Relaxed crystal structures

Mn9Al2Si8O24(OH)8 (P-1), relaxed in r2SCAN+U+rVV10:
{"group": "P-1", "cell": {"a": 7.606, "b": 8.327, "c": 10.316, "alpha": 104.32, "beta": 104.48, "gamma": 93.62}, "sites": [["Mn", "1a", 0, 0, 0], ["Mn", "2i", 0.116, 0.1692, 0.5552], ["Mn", "2i", 0.1385, 0.3922, 0.0715], ["Mn", "2i", 0.4186, 0.1639, 0.2019], ["Mn", "2i", 0.4489, 0.4299, 0.7281], ["Al", "2i", 0.2664, 0.78, 0.1312], ["H", "2i", 0.0253, 0.3234, 0.8071], ["H", "2i", 0.1353, 0.99, 0.2725], ["H", "2i", 0.3888, 0.5747, 0.9867], ["H", "2i", 0.5008, 0.0182, 0.6277], ["Si", "2i", 0.1797, 0.7431, 0.7981], ["Si", "2i", 0.2059, 0.4346, 0.3988], ["Si", "2i", 0.3025, 0.8123, 0.4529], ["Si", "2i", 0.3126, 0.1145, 0.8568], ["O", "2i", 0.012, 0.627, 0.6734], ["O", "2i", 0.0542, 0.6393, 0.1341], ["O", "2i", 0.1203, 0.7675, 0.9432], ["O", "2i", 0.1397, 0.9293, 0.4423], ["O", "2i", 0.1761, 0.9842, 0.1896], ["O", "2i", 0.1983, 0.9268, 0.7675], ["O", "2i", 0.2246, 0.6354, 0.468], ["O", "2i", 0.2456, 0.1652, 0.9985], ["O", "2i", 0.2538, 0.2438, 0.7634], ["O", "2i", 0.276, 0.3468, 0.521], ["O", "2i", 0.3126, 0.3975, 0.2785], ["O", "2i", 0.3551, 0.5759, 0.0716], ["O", "2i", 0.3669, 0.6632, 0.8061], ["O", "2i", 0.3861, 0.7871, 0.32], ["O", "2i", 0.4672, 0.8948, 0.5973], ["O", "2i", 0.4711, 0.9052, 0.1158]]}

Mn7V4O16(OH)3 (P63mc), relaxed in r2SCAN+U+rVV10:
{"group": "P6_3mc", "cell": {"a": 12.941, "c": 5.31}, "sites": [["Mn", "12d", 0.4257, 0.078, 0], ["Mn", "2a", 0, 0, 0.1817], ["V", "6c", 0.85, 0.15, 0.4759], ["V", "2b", "1/3", "2/3", 0.2519], ["O", "12d", 0.3425, 0.0651, 0.6534], ["O", "6c", 0.8101, 0.1899, 0.1953], ["O", "6c", 0.9255, 0.0745, 0.4316], ["O", "6c", 0.5279, 0.4721, 0.3112], ["O", "6c", 0.5936, 0.4064, 0.8643], ["O", "2b", "1/3", "2/3", 0.9435], ["H", "6c", 0.5659, 0.4341, 0.4002]]}

MnV2O3(OH)3 (P1), relaxed in r2SCAN+U+rVV10:
{"group": "P1", "cell": {"a": 5.286, "b": 5.322, "c": 4.972, "alpha": 80.12, "beta": 112.09, "gamma": 119.28}, "sites": [["Mn", "1a", 0, 0, 0], ["V", "1a", 0.3418, 0.6744, 0.0228], ["V", "1a", 0.6604, 0.3327, 0.9933], ["O", "1a", 0.461, 0.0095, 0.2503], ["O", "1a", 0.0784, 0.3523, 0.2481], ["O", "1a", 0.7534, 0.6642, 0.2441], ["O", "1a", 0.3076, 0.3575, 0.8213], ["O", "1a", 0.5794, 0.0161, 0.7984], ["O", "1a", 0.9333, 0.6311, 0.807], ["H", "1a", 0.5114, 0.0166, 0.4687], ["H", "1a", 0.1539, 0.353, 0.4622], ["H", "1a", 0.8234, 0.6482, 0.4612]]}

MnCr3V3O7(OH)7 (P1), relaxed in r2SCAN+U+rVV10:
{"group": "P1", "cell": {"a": 7.99, "b": 8.033, "c": 4.861, "alpha": 104.06, "beta": 96.38, "gamma": 120.06}, "sites": [["Mn", "1a", 0, 0, 0], ["V", "1a", 0.8594, 0.5702, 0.9907], ["V", "1a", 0.5779, 0.7181, -0.0066], ["V", "1a", 0.7064, 0.1366, -0.014], ["Cr", "1a", 0.4271, 0.2859, 0.0028], ["Cr", "1a", 0.2863, 0.8604, 0.0046], ["Cr", "1a", 0.1509, 0.4393, -0.0008], ["O", "1a", 0.3821, 0.7286, 0.2288], ["O", "1a", 0.6661, 0.5737, 0.2282], ["O", "1a", 0.5146, 0.1505, 0.2315], ["O", "1a", 0.9495, 0.4322, 0.2239], ["O", "1a", 0.0976, 0.8598, 0.2419], ["O", "1a", 0.2329, 0.302, 0.2291], ["O", "1a", 0.8084, 0.0101, 0.1981], ["O", "1a", 0.4761, 0.8557, 0.7802], ["O", "1a", 0.776, 0.7059, 0.7868], ["O", "1a", 0.6159, 0.2739, 0.7883], ["O", "1a", 0.0607, 0.5739, 0.7906], ["O", "1a", 0.1967, -0.0011, 0.803], ["O", "1a", 0.3471, 0.4306, 0.7964], ["O", "1a", 0.9203, 0.1579, 0.7653], ["H", "1a", 0.4191, 0.7801, 0.4594], ["H", "1a", 0.7103, 0.6292, 0.4526], ["H", "1a", 0.5553, 0.2013, 0.4583], ["H", "1a", 0.996, 0.4897, 0.449], ["H", "1a", 0.1383, 0.9127, 0.4656], ["H", "1a", 0.2757, 0.3535, 0.4538], ["H", "1a", 0.8837, 0.1079, 0.5444]]}

MnCr2V3O6(OH)6 (P1), relaxed in r2SCAN+U+rVV10:
{"group": "P1", "cell": {"a": 4.925, "b": 4.412, "c": 9.028, "alpha": 90.59, "beta": 89.82, "gamma": 89.49}, "sites": [["Mn", "1a", 0.02, 0, 0], ["V", "1a", 0.0353, 0.0009, 0.3293], ["Cr", "1a", 0.019, 0.0055, 0.6619], ["Cr", "1a", 0.5001, 0.5069, 0.1663], ["V", "1a", 0.4918, 0.5012, 0.4976], ["V", "1a", 0.4676, 0.4979, 0.8315], ["O", "1a", 0.3716, 0.2648, -0.0074], ["O", "1a", 0.3608, 0.2617, 0.3333], ["O", "1a", 0.3485, 0.2457, 0.6701], ["O", "1a", 0.6422, 0.7604, -0.0023], ["O", "1a", 0.6623, 0.7736, 0.3304], ["O", "1a", 0.6591, 0.7703, 0.6653], ["O", "1a", 0.8583, 0.283, 0.1698], ["O", "1a", 0.8655, 0.273, 0.5017], ["O", "1a", 0.843, 0.2807, 0.8198], ["O", "1a", 0.1719, 0.7495, 0.175], ["O", "1a", 0.1681, 0.7531, 0.5026], ["O", "1a", 0.1811, 0.7528, 0.8191], ["H", "1a", 0.5332, 0.9544, -0.0025], ["H", "1a", 0.5441, 0.9598, 0.3304], ["H", "1a", 0.5372, 0.9564, 0.6668], ["H", "1a", 0.9807, 0.464, 0.1705], ["H", "1a", 0.9847, 0.4601, 0.5025], ["H", "1a", 0.9628, 0.4591, 0.821]]}

MnCr2V3O6(OH)6 (P1), relaxed in r2SCAN:
{"group": "P1", "cell": {"a": 4.914, "b": 4.42, "c": 9.042, "alpha": 90.56, "beta": 89.5, "gamma": 89.61}, "sites": [["Mn", "1a", 0.02, 0, 0], ["V", "1a", 0.0333, -0.0004, 0.3272], ["Cr", "1a", 0.016, 0.0061, 0.6632], ["Cr", "1a", 0.4931, 0.5042, 0.166], ["V", "1a", 0.4805, 0.5019, 0.499], ["V", "1a", 0.4652, 0.4999, 0.8339], ["O", "1a", 0.3593, 0.264, -0.0044], ["O", "1a", 0.3492, 0.2612, 0.3321], ["O", "1a", 0.3431, 0.2565, 0.6678], ["O", "1a", 0.6434, 0.7632, 0.0002], ["O", "1a", 0.658, 0.7703, 0.3308], ["O", "1a", 0.6548, 0.7707, 0.6659], ["O", "1a", 0.8532, 0.2775, 0.1665], ["O", "1a", 0.8581, 0.2695, 0.5001], ["O", "1a", 0.8394, 0.2814, 0.8213], ["O", "1a", 0.1679, 0.7487, 0.1737], ["O", "1a", 0.1703, 0.7645, 0.5003], ["O", "1a", 0.1731, 0.762, 0.8237], ["H", "1a", 0.5325, 0.9542, 0.0004], ["H", "1a", 0.5404, 0.9552, 0.3306], ["H", "1a", 0.535, 0.9551, 0.667], ["H", "1a", 0.9746, 0.4584, 0.1676], ["H", "1a", 0.9749, 0.4533, 0.5007], ["H", "1a", 0.9591, 0.4597, 0.8236]]}

MnV3(OH)12 (P1), relaxed in r2SCAN+U+rVV10:
{"group": "P1", "cell": {"a": 5.244, "b": 5.343, "c": 7.563, "alpha": 90.31, "beta": 90.5, "gamma": 89.76}, "sites": [["Mn", "1a", 0.5, 0, 0], ["V", "1a", 0.0133, 0.5032, 0.0045], ["V", "1a", 0.5087, 0.0163, 0.4995], ["V", "1a", 0.0064, 0.5133, 0.5056], ["O", "1a", 0.1413, 0.4898, 0.2482], ["O", "1a", 0.3573, 0.9799, 0.2609], ["O", "1a", 0.8668, 0.5587, 0.7615], ["O", "1a", 0.6305, 0.0596, 0.7436], ["O", "1a", 0.6909, 0.3411, 0.0741], ["O", "1a", 0.6717, 0.3555, 0.4353], ["O", "1a", 0.3266, 0.6909, 0.5718], ["O", "1a", 0.3366, 0.6434, 0.933], ["O", "1a", 0.8576, 0.8201, 0.0681], ["O", "1a", 0.8377, 0.8466, 0.4336], ["O", "1a", 0.1696, 0.1955, 0.5681], ["O", "1a", 0.1406, 0.1827, 0.9343], ["H", "1a", 0.253, 0.6365, 0.2513], ["H", "1a", 0.2543, 0.1315, 0.2506], ["H", "1a", 0.7955, 0.7275, 0.758], ["H", "1a", 0.6958, 0.2302, 0.7511], ["H", "1a", 0.6753, 0.3499, 0.2043], ["H", "1a", 0.5443, 0.4758, 0.4806], ["H", "1a", 0.3426, 0.6706, 0.7011], ["H", "1a", 0.4733, 0.5324, 0.9817], ["H", "1a", 0.8612, 0.838, 0.1984], ["H", "1a", 0.9657, 0.972, 0.4698], ["H", "1a", 0.1505, 0.1691, 0.6961], ["H", "1a", 0.023, 0.0512, 0.9777]]}

MnV3(OH)12 (P1), relaxed in r2SCAN+U+rVV10:
{"group": "P1", "cell": {"a": 5.056, "b": 5.165, "c": 9.544, "alpha": 74.8, "beta": 88.07, "gamma": 61.3}, "sites": [["Mn", "1a", 0, 0, 0], ["V", "1a", 0.2602, 0.4875, 0.761], ["V", "1a", 0.525, 0.9867, 0.5022], ["V", "1a", 0.7702, 0.4962, 0.2481], ["O", "1a", 0.0368, 0.2534, 0.1108], ["O", "1a", 0.139, 0.3719, 0.3825], ["O", "1a", 0.2406, 0.1116, 0.8611], ["O", "1a", 0.2505, 0.8767, 0.6325], ["O", "1a", 0.4088, 0.5752, 0.1381], ["O", "1a", 0.4957, 0.7197, 0.3908], ["O", "1a", 0.5593, 0.2151, 0.6375], ["O", "1a", 0.5891, 0.4152, 0.8864], ["O", "1a", 0.7581, 0.8854, 0.142], ["O", "1a", 0.7944, 0.0886, 0.3699], ["O", "1a", 0.8984, 0.5966, 0.6216], ["O", "1a", 0.9549, 0.7695, 0.876], ["H", "1a", 0.0107, 0.9392, 0.386], ["H", "1a", 0.0426, 0.0375, 0.5993], ["H", "1a", 0.0484, 0.4679, 0.4607], ["H", "1a", 0.2513, 0.188, 0.1233], ["H", "1a", 0.2902, 0.9897, 0.791], ["H", "1a", 0.291, 0.5371, 0.2163], ["H", "1a", 0.5056, 0.4771, 0.9742], ["H", "1a", 0.5189, 0.5462, 0.471], ["H", "1a", 0.7027, 0.0487, 0.7206], ["H", "1a", 0.7422, 0.9909, 0.217], ["H", "1a", 0.8102, 0.4844, 0.6841], ["H", "1a", 0.8623, 0.6536, 0.9315]]}

MnV3O2(OH)9·H2O (P1), relaxed in r2SCAN+U+rVV10:
{"group": "P1", "cell": {"a": 5.217, "b": 5.365, "c": 7.564, "alpha": 88.74, "beta": 90.55, "gamma": 91.18}, "sites": [["Mn", "1a", 0.515, 0.005, 0.5], ["V", "1a", 0.0347, 0.4609, 0.9949], ["V", "1a", 0.4928, 0.9734, 0.9922], ["V", "1a", 0.0179, 0.487, 0.4992], ["O", "1a", 0.1557, 0.4643, 0.2434], ["O", "1a", 0.3815, 0.9878, 0.2357], ["O", "1a", 0.8808, 0.5289, 0.7539], ["O", "1a", 0.6518, 0.0476, 0.7628], ["O", "1a", 0.7213, 0.2931, 0.0673], ["O", "1a", 0.6823, 0.3583, 0.4228], ["O", "1a", 0.3426, 0.654, 0.5694], ["O", "1a", 0.3163, 0.7164, 0.9393], ["O", "1a", 0.8294, 0.8006, 0.0637], ["O", "1a", 0.8761, 0.8317, 0.4125], ["O", "1a", 0.146, 0.1593, 0.5644], ["O", "1a", 0.2058, 0.2105, 0.9379], ["H", "1a", 0.2967, 0.5853, 0.2403], ["H", "1a", 0.282, 0.1406, 0.2362], ["H", "1a", 0.7952, 0.6871, 0.7621], ["H", "1a", 0.7054, 0.2238, 0.7606], ["H", "1a", 0.6928, 0.3217, 0.1942], ["H", "1a", 0.5563, 0.4658, 0.4795], ["H", "1a", 0.3444, 0.6541, 0.6986], ["H", "1a", 0.8715, 0.8315, 0.2787], ["H", "1a", 0.9961, 0.9677, 0.4611], ["H", "1a", 0.128, 0.1293, 0.6913], ["H", "1a", 0.9516, 0.9298, 0.0254]]}

MnV3O(OH)10·H2O (Pc), relaxed in r2SCAN+U+rVV10:
{"group": "Pn", "cell": {"a": 7.567, "b": 7.563, "c": 7.68, "beta": 90.66}, "sites": [["Mn", "2a", 0.25, -0.0007, 0.25], ["V", "2a", 0.2412, 0.007, 0.7913], ["V", "2a", 0.2543, 0.4977, 0.2654], ["V", "2a", 0.2477, 0.503, 0.7647], ["O", "2a", 0.1665, 0.0507, 0.993], ["O", "2a", 0.8294, 0.0806, 0.0215], ["O", "2a", 0.8294, 0.4351, 0.0206], ["O", "2a", 0.1888, 0.429, 0.0094], ["O", "2a", 0.3176, 0.7348, 0.1854], ["O", "2a", 0.3223, 0.7586, 0.8364], ["O", "2a", 0.6972, 0.7446, 0.8388], ["O", "2a", 0.6825, 0.7561, 0.1917], ["O", "2a", 0.9848, 0.9214, 0.3157], ["O", "2a", 0.0048, 0.5687, 0.3294], ["O", "2a", 0.0083, 0.5795, 0.7118], ["O", "2a", 0.0175, 0.922, 0.6826], ["H", "2a", 0.9599, 0.0593, 0.018], ["H", "2a", 0.8205, 0.2136, 0.0227], ["H", "2a", 0.9595, 0.4449, 0.0188], ["H", "2a", 0.1831, 0.3, 1.0063], ["H", "2a", 0.3085, 0.7372, 0.0571], ["H", "2a", 0.4524, 0.7569, 0.8337], ["H", "2a", 0.7064, 0.7491, 0.9668], ["H", "2a", 0.5518, 0.7537, 0.1866], ["H", "2a", 0.9908, 0.7911, 0.3054], ["H", "2a", 0.0041, 0.5696, 0.457], ["H", "2a", 0.0082, 0.7121, 0.7066], ["H", "2a", 0.0167, 0.9341, 0.5554]]}

MnV3(OH)12 (Pc), relaxed in r2SCAN+U+rVV10:
{"group": "Pn", "cell": {"a": 8.985, "b": 5.335, "c": 9.676, "beta": 96.08}, "sites": [["Mn", "2a", 0.168, 0.2875, 0.998], ["V", "2a", 0.3342, 0.778, 0.9983], ["V", "2a", 0.8415, 0.2022, 0.009], ["V", "2a", 0.6749, 0.7131, 0.0062], ["O", "2a", 0.1713, 0.9511, 0.8717], ["O", "2a", 0.6674, 0.3784, 0.9034], ["O", "2a", 0.5101, 0.876, 0.8917], ["O", "2a", 0.9783, 0.3924, 0.8915], ["O", "2a", 0.296, 0.4721, 0.8932], ["O", "2a", 0.8423, 0.8668, 0.897], ["O", "2a", 0.8372, 0.5185, 0.13], ["O", "2a", 0.3409, 0.1158, 0.1019], ["O", "2a", 0.4996, 0.6224, 0.1142], ["O", "2a", 0.0394, 0.1046, 0.1116], ["O", "2a", 0.7249, 0.0039, 0.1209], ["O", "2a", 0.166, 0.6461, 0.1119], ["H", "2a", 0.0705, 0.8871, 0.8748], ["H", "2a", 0.578, 0.275, 0.899], ["H", "2a", 0.5115, 0.8709, 0.7908], ["H", "2a", 0.9508, 0.5701, 0.8982], ["H", "2a", 0.3012, 0.4674, 0.7902], ["H", "2a", 0.821, 0.8834, 0.7963], ["H", "2a", 0.9362, 0.5937, 0.134], ["H", "2a", 0.4284, 0.2197, 0.0937], ["H", "2a", 0.499, 0.6251, 0.2156], ["H", "2a", 0.0745, 0.9271, 0.1116], ["H", "2a", 0.6984, 0.0299, 0.219], ["H", "2a", 0.1911, 0.6245, 0.2118]]}
